Relaxed crystal structures

HfZn16 (Cmcm), relaxed in r2SCAN:
{"group": "Cmcm", "cell": {"a": 7.576, "b": 11.388, "c": 11.672}, "sites": [["Hf", "4c", 0, 0.0465, 0.25], ["Zn", "4a", 0, 0, 0], ["Zn", "4c", 0, 0.2912, 0.25], ["Zn", "8f", 0, 0.1769, 0.639], ["Zn", "8f", 0, 0.3787, 0.5322], ["Zn", "8g", 0.1637, 0.6463, 0.25], ["Zn", "16h", 0.1691, 0.1861, 0.0687], ["Zn", "16h", 0.1974, 0.4478, 0.135]]}

ScHfZn4 (F-43m), relaxed in r2SCAN:
{"group": "F-43m", "cell": {"a": 7.319}, "sites": [["Sc", "4a", 0, 0, 0], ["Hf", "4c", 0.25, 0.25, 0.25], ["Zn", "16e", 0.6248, 0.6248, 0.6248]]}

Hf3Zn5 (R-3m), relaxed in r2SCAN:
{"group": "R-3m", "cell": {"a": 10.407, "c": 12.726}, "sites": [["Hf", "3a", 0, 0, 0], ["Hf", "6c", 0, 0, 0.3758], ["Hf", "18h", 0.8319, 0.1681, 0.041], ["Zn", "9e", 0.5, 0, 0], ["Zn", "18h", 0.0857, 0.9143, 0.1728], ["Zn", "18g", 0.2475, 0, 0.5]]}

Y3HfZn10 (Immm), relaxed in r2SCAN:
{"group": "Immm", "cell": {"a": 4.272, "b": 9.329, "c": 12.803}, "sites": [["Y", "2a", 0, 0, 0], ["Y", "4i", 0, 0, 0.297], ["Hf", "2d", 0.5, 0, 0.5], ["Zn", "4h", 0, 0.2028, 0.5], ["Zn", "8l", 0, 0.2742, 0.1438], ["Zn", "8l", 0, 0.3661, 0.3424]]}

Ca3HfZn10 (Immm), relaxed in r2SCAN:
{"group": "Immm", "cell": {"a": 4.323, "b": 9.485, "c": 12.882}, "sites": [["Ca", "2a", 0, 0, 0], ["Ca", "4i", 0, 0, 0.2981], ["Hf", "2d", 0.5, 0, 0.5], ["Zn", "4h", 0, 0.1984, 0.5], ["Zn", "8l", 0, 0.2742, 0.1374], ["Zn", "8l", 0, 0.361, 0.3364]]}

Sc14Hf3Zn31 (P3m1), relaxed in r2SCAN:
{"group": "P3m1", "cell": {"a": 8.649, "c": 12.735}, "sites": [["Hf", "1a", 0, 0, 0.012], ["Zn", "3d", 0.4989, 0.5011, -0.0603], ["Zn", "3d", 0.1699, 0.8301, 0.9559], ["Zn", "1c", "2/3", "1/3", -0.0715], ["Zn", "1a", 0, 0, 0.2275], ["Zn", "3d", 0.4972, 0.5028, 0.2185], ["Zn", "3d", 0.1631, 0.8369, 0.1868], ["Zn", "1c", "2/3", "1/3", 0.2273], ["Zn", "1a", 0, 0, 0.4448], ["Zn", "3d", 0.4994, 0.5006, 0.4498], ["Zn", "3d", 0.1665, 0.8335, 0.4613], ["Zn", "1c", "2/3", "1/3", 0.4479], ["Zn", "1a", 0, 0, 0.7003], ["Zn", "3d", 0.5002, 0.4998, 0.7035], ["Zn", "3d", 0.1673, 0.8327, 0.6951], ["Zn", "1c", "2/3", "1/3", 0.7131], ["Sc", "3d", 0.8078, 0.1922, 0.0802], ["Sc", "1b", "1/3", "2/3", 0.0772], ["Sc", "3d", 0.8352, 0.1648, 0.3309], ["Hf", "1b", "1/3", "2/3", 0.3291], ["Sc", "3d", 0.8297, 0.1703, 0.5793], ["Hf", "1b", "1/3", "2/3", 0.5745], ["Sc", "3d", 0.8441, 0.1559, 0.8298], ["Sc", "1b", "1/3", "2/3", 0.8223]]}

Sc18Hf4Zn41 (P3), relaxed in r2SCAN:
{"group": "P3", "cell": {"a": 11.438, "c": 9.534}, "sites": [["Hf", "1a", 0, 0, 0.08], ["Zn", "3d", 0.2871, 0.856, 1.0144], ["Zn", "3d", 0.7113, 0.1429, 1.0112], ["Zn", "3d", 0.1991, 0.2484, 0.0306], ["Zn", "3d", 0.62, 0.5235, 1.0231], ["Zn", "1b", "1/3", "2/3", 0.0423], ["Zn", "1a", 0, 0, 0.3831], ["Zn", "3d", 0.2854, 0.8568, 0.379], ["Zn", "3d", 0.7166, 0.1433, 0.3796], ["Zn", "3d", 0.1867, 0.2339, 0.3359], ["Zn", "3d", 0.6158, 0.5197, 0.3676], ["Zn", "1b", "1/3", "2/3", 0.3566], ["Zn", "1a", 0, 0, 0.6947], ["Zn", "3d", 0.285, 0.8578, 0.6975], ["Zn", "3d", 0.7142, 0.1421, 0.7003], ["Zn", "3d", 0.1912, 0.2383, 0.7141], ["Zn", "3d", 0.6207, 0.5259, 0.7067], ["Zn", "1b", "1/3", "2/3", 0.6945], ["Hf", "3d", 0.8176, 0.7733, -0.1295], ["Sc", "3d", 0.3858, 0.4796, 0.1969], ["Sc", "1c", "2/3", "1/3", 0.1974], ["Sc", "3d", 0.8105, 0.7638, 0.5358], ["Sc", "3d", 0.3781, 0.4721, 0.5298], ["Sc", "1c", "2/3", "1/3", 0.5336], ["Sc", "3d", 0.7915, 0.7386, 1.2001], ["Sc", "3d", 0.3819, 0.4802, 0.8622], ["Sc", "1c", "2/3", "1/3", 0.8623]]}

Sc18Hf4Zn41 (P1), relaxed in r2SCAN:
{"group": "P1", "cell": {"a": 11.422, "b": 11.419, "c": 9.573, "alpha": 90.01, "beta": 90.01, "gamma": 120}, "sites": [["Hf", "1a", 0, 0, 0.094], ["Hf", "1a", 0.8179, 0.7738, 0.8806], ["Hf", "1a", 0.6691, 0.3366, 0.5469], ["Hf", "1a", 0.6682, 0.335, 0.8713], ["Sc", "1a", 0.2336, 0.049, 0.8791], ["Sc", "1a", 0.9588, 0.1903, 0.8794], ["Sc", "1a", 0.3908, 0.4834, 0.2091], ["Sc", "1a", 0.5237, 0.9104, 0.2092], ["Sc", "1a", 0.0937, 0.6159, 0.2093], ["Sc", "1a", 0.6693, 0.3381, 0.2096], ["Sc", "1a", 0.8127, 0.768, 0.5477], ["Sc", "1a", 0.2363, 0.0478, 0.5447], ["Sc", "1a", 0.9558, 0.1913, 0.545], ["Sc", "1a", 0.3797, 0.4762, 0.542], ["Sc", "1a", 0.5298, 0.9081, 0.542], ["Sc", "1a", 0.0976, 0.6263, 0.5419], ["Sc", "1a", 0.7907, 0.7379, 0.2117], ["Sc", "1a", 0.2657, 0.0573, 0.2135], ["Sc", "1a", 0.9478, 0.2119, 0.2137], ["Sc", "1a", 0.3824, 0.4819, 0.8743], ["Sc", "1a", 0.5202, 0.9058, 0.8743], ["Sc", "1a", 0.101, 0.6192, 0.8744], ["Zn", "1a", 0.288, 0.858, 0.034], ["Zn", "1a", 0.1471, 0.4335, 0.0355], ["Zn", "1a", 0.5708, 0.7167, 0.0242], ["Zn", "1a", 0.7139, 0.1465, 0.0234], ["Zn", "1a", 0.8588, 0.5709, 0.0171], ["Zn", "1a", 0.4344, 0.2923, 0.0235], ["Zn", "1a", 0.2005, 0.2491, 0.0473], ["Zn", "1a", 0.7539, 0.9541, 0.0425], ["Zn", "1a", 0.0502, 0.8028, 0.0425], ["Zn", "1a", 0.6223, 0.5266, 0.0281], ["Zn", "1a", 0.4797, 0.1002, 0.0338], ["Zn", "1a", 0.9051, 0.3836, 0.0338], ["Zn", "1a", 0.336, 0.6696, 0.0537], ["Zn", "1a", 0.0017, 0.0026, 0.392], ["Zn", "1a", 0.2876, 0.8597, 0.3896], ["Zn", "1a", 0.1452, 0.4315, 0.3905], ["Zn", "1a", 0.5736, 0.7178, 0.3923], ["Zn", "1a", 0.7184, 0.1463, 0.3972], ["Zn", "1a", 0.859, 0.5765, 0.3991], ["Zn", "1a", 0.4286, 0.2863, 0.398], ["Zn", "1a", 0.1895, 0.2374, 0.3457], ["Zn", "1a", 0.7682, 0.9557, 0.3456], ["Zn", "1a", 0.0485, 0.816, 0.3449], ["Zn", "1a", 0.618, 0.5222, 0.3853], ["Zn", "1a", 0.4831, 0.1, 0.383], ["Zn", "1a", 0.9053, 0.3869, 0.3831], ["Zn", "1a", 0.3352, 0.6696, 0.3663], ["Zn", "1a", 0.002, 0.0026, 0.7068], ["Zn", "1a", 0.2877, 0.8608, 0.7038], ["Zn", "1a", 0.1441, 0.4312, 0.7025], ["Zn", "1a", 0.5744, 0.7174, 0.7093], ["Zn", "1a", 0.7165, 0.1456, 0.7057], ["Zn", "1a", 0.8591, 0.5747, 0.7087], ["Zn", "1a", 0.4313, 0.2894, 0.7048], ["Zn", "1a", 0.1935, 0.2413, 0.7201], ["Zn", "1a", 0.7637, 0.956, 0.7277], ["Zn", "1a", 0.0491, 0.8114, 0.7271], ["Zn", "1a", 0.6227, 0.5284, 0.7203], ["Zn", "1a", 0.4774, 0.0983, 0.7148], ["Zn", "1a", 0.9068, 0.3832, 0.7159], ["Zn", "1a", 0.3358, 0.6699, 0.709]]}
